Relaxed crystal structures

Ag2PdAl (P4/nmm), relaxed in r2SCAN:
{"group": "P4/nmm", "origin": 2, "cell": {"a": 3.04, "c": 13.755}, "sites": [["Ag", "2c", 0.25, 0.25, 0.0682], ["Ag", "2c", 0.25, 0.25, 0.5707], ["Pd", "2c", 0.25, 0.25, 0.7934], ["Al", "2c", 0.25, 0.25, 0.3033]]}

Ag2PdAl (F-43m), relaxed in r2SCAN:
{"group": "F-43m", "cell": {"a": 6.325}, "sites": [["Al", "4a", 0, 0, 0], ["Ag", "4b", 0.5, 0.5, 0.5], ["Pd", "4c", 0.25, 0.25, 0.25], ["Ag", "4d", 0.75, 0.75, 0.75]]}

Ag2PdAl (P4mm), relaxed in r2SCAN:
{"group": "P4mm", "cell": {"a": 3.001, "c": 140.408}, "sites": [["Al", "1a", 0, 0, 0], ["Pd", "1b", 0.5, 0.5, 0.0109], ["Al", "1a", 0, 0, 0.0221], ["Pd", "1b", 0.5, 0.5, 0.0332], ["Al", "1a", 0, 0, 0.0444], ["Pd", "1b", 0.5, 0.5, 0.0555], ["Al", "1a", 0, 0, 0.0667], ["Pd", "1b", 0.5, 0.5, 0.0778], ["Al", "1a", 0, 0, 0.089], ["Pd", "1b", 0.5, 0.5, 0.1001], ["Al", "1a", 0, 0, 0.1112], ["Pd", "1b", 0.5, 0.5, 0.1224], ["Al", "1a", 0, 0, 0.1335], ["Pd", "1b", 0.5, 0.5, 0.1446], ["Al", "1a", 0, 0, 0.1558], ["Pd", "1b", 0.5, 0.5, 0.1669], ["Al", "1a", 0, 0, 0.178], ["Pd", "1b", 0.5, 0.5, 0.1892], ["Al", "1a", 0, 0, 0.2003], ["Pd", "1b", 0.5, 0.5, 0.2115], ["Al", "1a", 0, 0, 0.2226], ["Pd", "1b", 0.5, 0.5, 0.2337], ["Al", "1a", 0, 0, 0.2449], ["Pd", "1b", 0.5, 0.5, 0.256], ["Al", "1a", 0, 0, 0.2671], ["Pd", "1b", 0.5, 0.5, 0.2783], ["Al", "1a", 0, 0, 0.2894], ["Pd", "1b", 0.5, 0.5, 0.3005], ["Al", "1a", 0, 0, 0.3117], ["Pd", "1b", 0.5, 0.5, 0.3228], ["Al", "1a", 0, 0, 0.334], ["Pd", "1b", 0.5, 0.5, 0.3451], ["Al", "1a", 0, 0, 0.3562], ["Pd", "1b", 0.5, 0.5, 0.3673], ["Al", "1a", 0, 0, 0.3785], ["Pd", "1b", 0.5, 0.5, 0.3897], ["Al", "1a", 0, 0, 0.4008], ["Pd", "1b", 0.5, 0.5, 0.4118], ["Al", "1a", 0, 0, 0.4232], ["Pd", "1b", 0.5, 0.5, 0.4333], ["Ag", "1a", 0, 0, 0.4471], ["Ag", "1b", 0.5, 0.5, 0.4609], ["Ag", "1a", 0, 0, 0.4748], ["Ag", "1b", 0.5, 0.5, 0.4886], ["Ag", "1a", 0, 0, 0.5025], ["Ag", "1b", 0.5, 0.5, 0.5163], ["Ag", "1a", 0, 0, 0.5302], ["Ag", "1b", 0.5, 0.5, 0.544], ["Ag", "1a", 0, 0, 0.5579], ["Ag", "1b", 0.5, 0.5, 0.5717], ["Ag", "1a", 0, 0, 0.5856], ["Ag", "1b", 0.5, 0.5, 0.5994], ["Ag", "1a", 0, 0, 0.6133], ["Ag", "1b", 0.5, 0.5, 0.6271], ["Ag", "1a", 0, 0, 0.641], ["Ag", "1b", 0.5, 0.5, 0.6548], ["Ag", "1a", 0, 0, 0.6687], ["Ag", "1b", 0.5, 0.5, 0.6825], ["Ag", "1a", 0, 0, 0.6964], ["Ag", "1b", 0.5, 0.5, 0.7102], ["Ag", "1a", 0, 0, 0.7241], ["Ag", "1b", 0.5, 0.5, 0.7379], ["Ag", "1a", 0, 0, 0.7518], ["Ag", "1b", 0.5, 0.5, 0.7657], ["Ag", "1a", 0, 0, 0.7795], ["Ag", "1b", 0.5, 0.5, 0.7934], ["Ag", "1a", 0, 0, 0.8072], ["Ag", "1b", 0.5, 0.5, 0.8211], ["Ag", "1a", 0, 0, 0.8349], ["Ag", "1b", 0.5, 0.5, 0.8488], ["Ag", "1a", 0, 0, 0.8626], ["Ag", "1b", 0.5, 0.5, 0.8765], ["Ag", "1a", 0, 0, 0.8903], ["Ag", "1b", 0.5, 0.5, 0.9042], ["Ag", "1a", 0, 0, 0.918], ["Ag", "1b", 0.5, 0.5, 0.9319], ["Ag", "1a", 0, 0, 0.9457], ["Ag", "1b", 0.5, 0.5, 0.9596], ["Ag", "1a", 0, 0, 0.9734], ["Ag", "1b", 0.5, 0.5, 0.9875]]}

Ag2PdAl (P21), relaxed in r2SCAN:
{"group": "P2_1", "cell": {"a": 4.812, "b": 4.918, "c": 53.765, "beta": 90.16}, "sites": [["Pd", "2a", 0.8986, 0.1439, 0.0134], ["Pd", "2a", 0.3992, 0.85, 0.0318], ["Pd", "2a", 0.6035, 0.3503, 0.0587], ["Pd", "2a", 0.1038, 0.6444, 0.0771], ["Pd", "2a", 0.901, 0.1446, 0.104], ["Pd", "2a", 0.4031, 0.8491, 0.1223], ["Pd", "2a", 0.6059, 0.3504, 0.1491], ["Pd", "2a", 0.1037, 0.643, 0.1674], ["Pd", "2a", 0.9056, 0.1441, 0.1937], ["Pd", "2a", 0.4086, 0.847, 0.2124], ["Al", "2a", 0.4062, 0.3426, 0.0141], ["Al", "2a", 0.9067, 0.6511, 0.0311], ["Al", "2a", 0.0962, 0.1518, 0.0593], ["Al", "2a", 0.5965, 0.8433, 0.0763], ["Al", "2a", 0.408, 0.3419, 0.1045], ["Al", "2a", 0.9093, 0.6517, 0.1214], ["Al", "2a", 0.0986, 0.1501, 0.1495], ["Al", "2a", 0.5976, 0.8416, 0.167], ["Al", "2a", 0.41, 0.337, 0.1941], ["Al", "2a", 0.9053, 0.6343, 0.2123], ["Ag", "2a", 0.4918, 0.3751, 0.2421], ["Ag", "2a", 0.9804, 0.0536, 0.2436], ["Ag", "2a", 0.4845, 0.8792, 0.2686], ["Ag", "2a", 0.9909, 0.5495, 0.2687], ["Ag", "2a", 0.4921, 0.3811, 0.296], ["Ag", "2a", 0.9891, 0.0467, 0.2966], ["Ag", "2a", 0.4923, 0.8816, 0.3233], ["Ag", "2a", 0.9934, 0.5447, 0.3234], ["Ag", "2a", 0.4939, 0.3825, 0.3504], ["Ag", "2a", 0.9942, 0.0435, 0.3506], ["Ag", "2a", 0.4955, 0.883, 0.3777], ["Ag", "2a", 0.9945, 0.5426, 0.3777], ["Ag", "2a", 0.4954, 0.3833, 0.4047], ["Ag", "2a", 0.9963, 0.042, 0.4048], ["Ag", "2a", 0.4973, 0.8835, 0.4321], ["Ag", "2a", 0.9961, 0.5415, 0.4321], ["Ag", "2a", 0.4972, 0.3835, 0.4592], ["Ag", "2a", 0.9986, 0.0412, 0.4592], ["Ag", "2a", 0.5001, 0.8834, 0.4864], ["Ag", "2a", 0.9985, 0.5411, 0.4865]]}

Ag2PdAl (I4/mmm), relaxed in r2SCAN:
{"group": "I4/mmm", "cell": {"a": 3.856, "c": 8.53}, "sites": [["Al", "2a", 0, 0, 0], ["Pd", "2b", 0, 0, 0.5], ["Ag", "4d", 0, 0.5, 0.25]]}

Ag2PdAl (P2/m), relaxed in r2SCAN:
{"group": "P2/m", "cell": {"a": 4.569, "b": 3.044, "c": 90.732, "beta": 88.38}, "sites": [["Pd", "2m", 0.2439, 0, 0.0117], ["Pd", "2m", 0.7323, 0, 0.0351], ["Pd", "2m", 0.2204, 0, 0.0585], ["Pd", "2m", 0.7075, 0, 0.0819], ["Pd", "2m", 0.1963, 0, 0.1053], ["Pd", "2m", 0.6845, 0, 0.1287], ["Pd", "2m", 0.1705, 0, 0.152], ["Pd", "2m", 0.6595, 0, 0.1755], ["Pd", "2m", 0.1483, 0, 0.1989], ["Pd", "2m", 0.6333, 0, 0.2211], ["Al", "2n", 0.7439, 0.5, 0.0117], ["Al", "2n", 0.2323, 0.5, 0.0351], ["Al", "2n", 0.7203, 0.5, 0.0585], ["Al", "2n", 0.2077, 0.5, 0.0819], ["Al", "2n", 0.6962, 0.5, 0.1053], ["Al", "2n", 0.1842, 0.5, 0.1287], ["Al", "2n", 0.6708, 0.5, 0.1521], ["Al", "2n", 0.1593, 0.5, 0.1755], ["Al", "2n", 0.6472, 0.5, 0.1989], ["Al", "2n", 0.132, 0.5, 0.2224], ["Ag", "2m", -0.0046, 0, 0.2472], ["Ag", "2n", 0.4946, 0.5, 0.2476], ["Ag", "2m", 0.3654, 0, 0.2741], ["Ag", "2n", -0.134, 0.5, 0.2739], ["Ag", "2m", 0.7359, 0, 0.3006], ["Ag", "2n", 0.2355, 0.5, 0.3007], ["Ag", "2m", 0.1039, 0, 0.3273], ["Ag", "2n", 0.6042, 0.5, 0.3272], ["Ag", "2m", 0.4719, 0, 0.3538], ["Ag", "2n", -0.0284, 0.5, 0.3538], ["Ag", "2m", 0.8402, 0, 0.3804], ["Ag", "2n", 0.3402, 0.5, 0.3804], ["Ag", "2m", 0.209, 0, 0.407], ["Ag", "2n", 0.7089, 0.5, 0.407], ["Ag", "2m", 0.5779, 0, 0.4335], ["Ag", "2n", 0.0778, 0.5, 0.4335], ["Ag", "2m", 0.9469, 0, 0.4601], ["Ag", "2n", 0.4468, 0.5, 0.4601], ["Ag", "2m", 0.3156, 0, 0.4867], ["Ag", "2n", 0.8156, 0.5, 0.4867]]}

Ag2PdAl (Pmma), relaxed in r2SCAN:
{"group": "Pmma", "cell": {"a": 6.014, "b": 3, "c": 42.072}, "sites": [["Ag", "2e", 0.25, 0, 0.0001], ["Ag", "2e", 0.25, 0, 0.0921], ["Ag", "2e", 0.25, 0, 0.1853], ["Ag", "2e", 0.25, 0, 0.2747], ["Ag", "2e", 0.25, 0, 0.8162], ["Ag", "2e", 0.25, 0, 0.9075], ["Ag", "4j", 0.0007, 0.5, 0.9539], ["Ag", "4j", 0.0024, 0.5, 0.1384], ["Ag", "4j", 0.009, 0.5, 0.7694], ["Pd", "2e", 0.25, 0, 0.3499], ["Pd", "2e", 0.25, 0, 0.4259], ["Pd", "2e", 0.25, 0, 0.4999], ["Pd", "2e", 0.25, 0, 0.5745], ["Pd", "2e", 0.25, 0, 0.6472], ["Pd", "2e", 0.25, 0, 0.7206], ["Al", "4j", 0.0009, 0.5, 0.5371], ["Al", "4j", 0.0042, 0.5, 0.3885], ["Al", "4j", 0.0086, 0.5, 0.6856]]}
